Relaxed structures: Fd-3m ScNi2(110) on Cmcm HfTe5(010)

5 cells of ScNi2(110) on 3 of HfTe5(010), with [1-11] along [100]; the film is strained by +1.2% and −1.8% in the plane and +0.5% along its normal. The learned potential PET-MAD placed the film on the substrate, for up to three pairs of terminations. DFT then relaxed up to 6 Å on each side of the interface, with the rest of the substrate held and the rest of the film rigid, and the same atoms of each slab alone.

The interface (12 Hf, 100 Ni, 50 Sc and 60 Te atoms), relaxed in r2SCAN+rVV10:
222
Lattice="-11.9834 0 0 -3.9945 -13.7101 0 0 0 38.4" pbc="T T F"
Te -13.984 -11.668 6.702
Te -9.989 -11.668 6.702
Te -5.995 -11.668 6.702
Te -13.988 -8.912 6.692
Te -9.994 -8.912 6.692
Te -5.999 -8.912 6.692
Te -11.984 -3.416 8.03
Te -7.99 -3.416 8.03
Te -3.995 -3.416 8.03
Hf -11.989 -10.28 8.383
Hf -7.994 -10.28 8.383
Hf -4 -10.28 8.383
Te -9.992 -5.984 8.726
Te -5.997 -5.984 8.726
Te -2.003 -5.984 8.726
Te -9.994 -0.87 8.728
Te -6 -0.87 8.728
Te -2.005 -0.87 8.728
Te -11.986 -12.823 9.925
Te -7.992 -12.823 9.925
Te -3.997 -12.823 9.925
Te -11.991 -7.738 9.923
Te -7.997 -7.738 9.923
Te -4.002 -7.738 9.923
Hf -9.984 -3.427 10.235
Hf -5.989 -3.427 10.235
Hf -1.995 -3.427 10.235
Te -13.985 -10.268 10.575
Te -9.991 -10.268 10.575
Te -5.996 -10.268 10.575
Te -11.983 -4.807 11.918
Te -7.989 -4.807 11.918
Te -3.994 -4.807 11.918
Te -11.983 -2.048 11.918
Te -7.989 -2.048 11.918
Te -3.994 -2.048 11.918
Te -11.983 -11.662 14.025
Te -7.989 -11.662 14.025
Te -3.994 -11.662 14.025
Te -11.983 -8.903 14.025
Te -7.989 -8.903 14.025
Te -3.994 -8.903 14.025
Te -2.466 -3.575 15.23
Te -6.527 -3.595 15.275
Te -10.313 -3.453 15.256
Hf -9.966 -10.345 15.59
Hf -14.003 -10.219 15.618
Hf -5.941 -10.345 15.701
Te -4.298 -1.271 15.657
Te -12.282 -6.024 15.837
Te -8.342 -5.789 15.787
Te -12.198 -1.087 15.754
Te -8.265 -0.754 15.915
Te -4.185 -6.194 16.08
Te -10.17 -12.791 16.982
Te -6.162 -7.864 17.087
Te -13.942 -12.511 17.154
Hf -4.506 -3.601 17.37
Hf -12.383 -3.549 17.365
Te -5.705 -12.882 17.546
Hf -8.436 -3.295 17.529
Te -13.216 -8.156 17.574
Te -7.91 -10.87 17.914
Te -9.887 -8.589 17.904
Te -3.912 -10.136 18.221
Te -10.582 -1.71 18.742
Te -6.643 -5.138 18.844
Te -2.515 -1.978 18.811
Te -10.49 -5.269 18.895
Te -2.316 -5.078 18.966
Te -6.196 -1.666 19
Ni -4.53 -12.238 19.731
Te -12.427 -11.181 19.773
Ni -8.522 -9.502 19.883
Ni -12.888 -7.036 19.855
Ni -4.552 -4.291 20.011
Ni -8.478 -1.645 20.038
Sc -6.781 -11.438 20.699
Sc -14.21 -9.066 20.714
Sc -10.994 -8.751 20.75
Sc -9.895 -11.748 21.096
Ni -4.546 -10.237 21.148
Sc -10.112 -3.472 21.133
Ni -2.572 -3.407 21.108
Ni -14.566 -11.669 21.219
Sc -6.055 -6.353 21.244
Ni -10.603 -6.205 21.243
Ni -12.602 -4.876 21.157
Sc -7.006 -3.476 21.203
Ni -4.585 -2.086 21.222
Sc -2.078 -0.633 21.232
Sc -10.982 -0.538 21.195
Ni -12.553 -13.143 21.305
Ni -6.584 -8.932 21.319
Ni -8.576 -7.563 21.307
Ni -6.552 -0.716 21.34
Sc -3.051 -6.222 21.396
Ni -4.581 -12.348 22.247
Ni -8.474 -13.665 22.271
Ni -12.514 -10.946 22.34
Ni -8.607 -9.699 22.255
Ni -4.536 -8.228 22.314
Ni -12.605 -6.976 22.302
Ni -12.536 -2.765 22.313
Ni -8.559 -5.521 22.361
Ni -4.534 -4.168 22.407
Ni -8.574 -1.426 22.425
Ni -6.546 -13.035 23.542
Ni -8.539 -11.684 23.53
Sc -6.064 -10.38 23.492
Ni -10.547 -10.332 23.527
Sc -3.043 -10.241 23.467
Ni -12.554 -8.945 23.543
Sc -10.115 -7.66 23.497
Sc -11.055 -4.858 23.539
Sc -3.075 -2.089 23.53
Ni -0.552 -0.699 23.511
Sc -14.016 -12.998 23.616
Sc -11.043 -13.02 23.55
Sc -7.127 -7.622 23.623
Ni -2.557 -7.587 23.601
Ni -4.584 -6.211 23.61
Ni -6.562 -4.842 23.564
Sc -1.992 -4.785 23.591
Ni -8.574 -3.479 23.569
Ni -10.559 -2.094 23.56
Sc -6.027 -2.065 23.571
Ni -4.538 -12.353 24.721
Ni -8.56 -9.643 24.732
Ni -12.542 -6.884 24.738
Ni -12.543 -10.987 24.76
Ni -4.576 -8.278 24.766
Ni -8.552 -5.523 24.778
Ni -4.57 -4.145 24.776
Ni -12.541 -2.744 24.765
Ni -8.57 -1.414 24.776
Ni -4.541 -0.022 24.758
Ni -12.546 -13.057 25.972
Ni -14.548 -11.69 25.972
Sc -10.043 -11.694 25.972
Sc -7.068 -11.678 25.972
Ni -4.557 -10.315 25.972
Sc -14.037 -8.953 25.972
Sc -11.063 -8.937 25.972
Ni -6.559 -8.948 25.972
Ni -8.551 -7.573 25.972
Ni -10.554 -6.206 25.972
Sc -6.048 -6.21 25.972
Sc -3.074 -6.194 25.972
Ni -12.546 -4.831 25.972
Sc -10.043 -3.468 25.972
Sc -7.068 -3.452 25.972
Ni -2.565 -3.464 25.972
Ni -4.557 -2.089 25.972
Sc -11.063 -0.71 25.972
Ni -6.559 -0.722 25.972
Sc -2.054 -0.726 25.972
Ni -4.575 -12.392 27.136
Ni -8.569 -9.65 27.136
Ni -12.564 -6.908 27.136
Ni -4.575 -4.166 27.136
Ni -8.569 -1.424 27.136
Ni -12.552 -11.004 27.199
Ni -4.563 -8.262 27.199
Ni -8.558 -5.52 27.199
Ni -12.552 -2.778 27.199
Ni -4.563 -0.036 27.199
Sc -14.031 -13.063 28.342
Sc -6.042 -10.321 28.342
Sc -10.036 -7.579 28.342
Sc -2.047 -4.837 28.342
Sc -6.042 -2.095 28.342
Ni -6.562 -13.062 28.389
Sc -11.057 -13.042 28.365
Ni -8.554 -11.692 28.389
Ni -10.557 -10.319 28.389
Sc -3.068 -10.3 28.365
Ni -12.549 -8.95 28.389
Sc -7.062 -7.558 28.365
Ni -2.568 -7.577 28.389
Ni -4.56 -6.208 28.389
Sc -11.057 -4.816 28.365
Ni -6.562 -4.835 28.389
Ni -8.554 -3.466 28.389
Ni -10.557 -2.093 28.389
Sc -3.068 -2.074 28.365
Ni -0.565 -0.724 28.389
Ni -4.57 -12.374 29.508
Ni -8.565 -9.632 29.508
Ni -12.559 -6.89 29.508
Ni -4.57 -4.148 29.508
Ni -8.565 -1.406 29.508
Ni -8.484 -13.66 29.713
Ni -12.478 -10.918 29.713
Ni -4.489 -8.176 29.713
Ni -8.484 -5.434 29.713
Ni -12.478 -2.692 29.713
Ni -12.551 -13.054 30.636
Ni -14.546 -11.698 30.596
Ni -4.562 -10.312 30.636
Ni -6.558 -8.956 30.596
Ni -8.557 -7.57 30.636
Ni -10.552 -6.213 30.596
Ni -12.551 -4.828 30.636
Ni -2.563 -3.471 30.596
Ni -4.562 -2.086 30.636
Ni -6.558 -0.73 30.596
Sc -10.067 -11.77 30.826
Sc -14.061 -9.028 30.826
Sc -6.072 -6.286 30.826
Sc -10.067 -3.544 30.826
Sc -2.078 -0.802 30.826
Sc -6.969 -11.579 30.864
Sc -10.963 -8.837 30.864
Sc -2.974 -6.095 30.864
Sc -6.969 -3.353 30.864
Sc -10.963 -0.611 30.864
Ni -4.638 -12.502 31.767
Ni -8.633 -9.76 31.767
Ni -12.627 -7.018 31.767
Ni -4.638 -4.276 31.767
Ni -8.633 -1.534 31.767

The strained slab of Fd-3m ScNi2(110) alone (100 Ni and 50 Sc atoms), relaxed in r2SCAN+rVV10:
150
Lattice="-11.9834 0 0 -3.9945 -13.7101 0 0 0 25.6" pbc="T T F"
Ni -4.636 -12.501 6.981
Ni -8.63 -9.759 6.982
Ni -12.625 -7.017 6.982
Ni -4.636 -4.275 6.982
Ni -8.63 -1.532 6.981
Sc -10.064 -11.757 7.919
Sc -6.969 -11.573 7.913
Sc -14.058 -9.016 7.918
Sc -10.963 -8.831 7.913
Sc -6.071 -6.273 7.917
Sc -2.975 -6.09 7.916
Sc -10.064 -3.532 7.918
Sc -6.968 -3.347 7.913
Sc -2.075 -0.789 7.919
Sc -10.963 -0.605 7.913
Ni -12.555 -13.044 8.126
Ni -4.566 -10.302 8.126
Ni -8.56 -7.56 8.126
Ni -12.555 -4.818 8.126
Ni -4.565 -2.076 8.126
Ni -14.547 -11.686 8.169
Ni -6.558 -8.944 8.169
Ni -10.552 -6.202 8.169
Ni -2.563 -3.46 8.169
Ni -6.558 -0.718 8.169
Ni -8.483 -13.656 9.061
Ni -12.478 -10.914 9.061
Ni -4.489 -8.172 9.06
Ni -8.483 -5.43 9.06
Ni -12.477 -2.688 9.06
Ni -4.575 -12.36 9.231
Ni -8.569 -9.618 9.23
Ni -12.564 -6.876 9.231
Ni -4.575 -4.134 9.231
Ni -8.57 -1.392 9.23
Sc -14.036 -13.044 10.435
Sc -11.056 -13.024 10.4
Ni -6.558 -13.046 10.38
Ni -8.555 -11.678 10.37
Ni -10.553 -10.304 10.38
Sc -6.047 -10.302 10.435
Sc -3.068 -10.282 10.4
Ni -12.549 -8.937 10.37
Sc -10.04 -7.56 10.435
Ni -2.564 -7.562 10.38
Sc -7.061 -7.54 10.4
Ni -4.56 -6.194 10.37
Sc -11.056 -4.798 10.4
Ni -6.558 -4.82 10.38
Sc -2.051 -4.817 10.436
Ni -8.555 -3.452 10.37
Ni -10.553 -2.078 10.38
Sc -6.046 -2.076 10.435
Sc -3.068 -2.056 10.4
Ni -0.566 -0.71 10.37
Ni -4.567 -12.373 11.602
Ni -12.552 -10.986 11.577
Ni -8.561 -9.631 11.602
Ni -4.563 -8.243 11.577
Ni -12.556 -6.889 11.603
Ni -8.557 -5.502 11.577
Ni -4.567 -4.147 11.602
Ni -12.552 -2.76 11.577
Ni -8.562 -1.405 11.602
Ni -4.563 -0.018 11.577
Ni -12.546 -13.045 12.811
Ni -14.549 -11.678 12.811
Sc -10.043 -11.682 12.811
Sc -7.068 -11.666 12.811
Ni -4.557 -10.303 12.811
Sc -14.038 -8.941 12.811
Sc -11.063 -8.924 12.811
Ni -6.56 -8.936 12.811
Ni -8.552 -7.561 12.811
Ni -10.554 -6.194 12.811
Sc -6.049 -6.198 12.811
Sc -3.074 -6.183 12.811
Ni -12.546 -4.819 12.811
Sc -10.043 -3.456 12.811
Ni -2.565 -3.452 12.811
Sc -7.068 -3.44 12.811
Ni -4.557 -2.077 12.811
Sc -11.063 -0.698 12.811
Ni -6.56 -0.71 12.811
Sc -2.054 -0.714 12.811
Ni -4.575 -12.38 13.976
Ni -12.553 -10.992 14.038
Ni -8.57 -9.638 13.976
Ni -4.564 -8.25 14.038
Ni -12.564 -6.896 13.976
Ni -8.558 -5.508 14.038
Ni -4.575 -4.154 13.976
Ni -12.553 -2.766 14.038
Ni -8.57 -1.412 13.976
Ni -4.564 -0.024 14.038
Sc -14.031 -13.051 15.181
Sc -11.057 -13.03 15.204
Ni -6.562 -13.05 15.228
Ni -8.555 -11.68 15.228
Ni -10.557 -10.307 15.228
Sc -6.042 -10.309 15.181
Sc -3.068 -10.288 15.204
Ni -12.549 -8.938 15.228
Sc -10.037 -7.567 15.181
Ni -2.568 -7.565 15.228
Sc -7.063 -7.546 15.204
Ni -4.56 -6.196 15.228
Sc -11.057 -4.803 15.204
Ni -6.562 -4.823 15.228
Sc -2.048 -4.825 15.181
Ni -8.555 -3.454 15.228
Ni -10.557 -2.081 15.228
Sc -6.042 -2.083 15.181
Sc -3.068 -2.062 15.204
Ni -0.566 -0.712 15.228
Ni -4.57 -12.362 16.348
Ni -8.565 -9.62 16.348
Ni -12.559 -6.878 16.348
Ni -4.571 -4.136 16.348
Ni -8.565 -1.394 16.348
Ni -8.484 -13.648 16.552
Ni -12.478 -10.906 16.552
Ni -4.489 -8.164 16.552
Ni -8.484 -5.422 16.552
Ni -12.478 -2.68 16.552
Ni -14.547 -11.686 17.435
Ni -6.558 -8.944 17.435
Ni -10.552 -6.202 17.435
Ni -2.563 -3.459 17.435
Ni -6.558 -0.718 17.435
Ni -12.552 -13.042 17.475
Ni -4.563 -10.3 17.475
Ni -8.557 -7.558 17.475
Ni -12.552 -4.816 17.475
Ni -4.563 -2.074 17.475
Sc -10.067 -11.758 17.665
Sc -6.969 -11.567 17.704
Sc -14.062 -9.016 17.665
Sc -10.963 -8.825 17.704
Sc -6.073 -6.274 17.665
Sc -2.974 -6.083 17.704
Sc -10.067 -3.532 17.665
Sc -6.969 -3.34 17.704
Sc -2.078 -0.79 17.665
Sc -10.963 -0.599 17.704
Ni -4.639 -12.49 18.606
Ni -8.633 -9.748 18.606
Ni -12.628 -7.006 18.606
Ni -4.639 -4.264 18.606
Ni -8.633 -1.522 18.606
